Relaxed structures from a DFT study of a free-standing 0.72 nm thick (0001) film of TaN (P-6m2); 5 atomic layers, both faces Ta-terminated, with 6.7 O atoms/nm² adsorbed in an ordered layer on the top face

They can include metastable forms, forms that only their symmetry keeps from distorting, and reference structures, such as a clean host or a free molecule. Many lattices were held, and may come from another functional.

A film (4 N, 1 O and 6 Ta atoms), relaxed in PBEsol:
11
Lattice="4.4058 2.5437 0 -1.4686 2.5437 0 0 0 20.8" pbc="T T F"
Ta 1.447 2.544 7.539
Ta 4.382 2.543 7.541
N -0.021 1.697 8.994
N 2.91 1.693 8.993
Ta 1.441 2.54 10.409
Ta 4.383 2.543 10.4
N -0.026 1.693 11.823
N 2.911 1.693 11.805
Ta 4.37 2.535 13.256
Ta 1.577 2.618 13.326
O 1.402 0.822 14.37

A film (4 N, 1 O and 6 Ta atoms), relaxed in PBEsol:
11
Lattice="4.4058 2.5437 0 -1.4686 2.5437 0 0 0 20.8" pbc="T T F"
Ta -1.439 2.56 7.55
Ta 1.499 2.561 7.551
N 0.032 1.714 8.996
N 1.499 4.257 9.002
Ta -1.433 2.564 10.414
Ta 1.497 2.56 10.413
N 0.035 1.716 11.831
N 1.487 4.25 11.833
Ta -1.439 2.56 13.271
Ta 1.503 2.563 13.318
O 1.585 4.306 14.474

A film (4 N, 1 O and 6 Ta atoms, net moment 0.2 μB), relaxed in r2SCAN:
11
Lattice="4.4058 2.5437 0 -1.4686 2.5437 0 0 0 20.8" pbc="T T F"
Ta -1.438 2.561 7.522
Ta 1.5 2.561 7.522
N 0.032 1.714 8.987
N 1.499 4.256 8.993
Ta -1.435 2.563 10.41
Ta 1.497 2.559 10.41
N 0.035 1.715 11.835
N 1.485 4.248 11.844
Ta -1.438 2.561 13.291
Ta 1.501 2.562 13.342
O 1.591 4.31 14.498
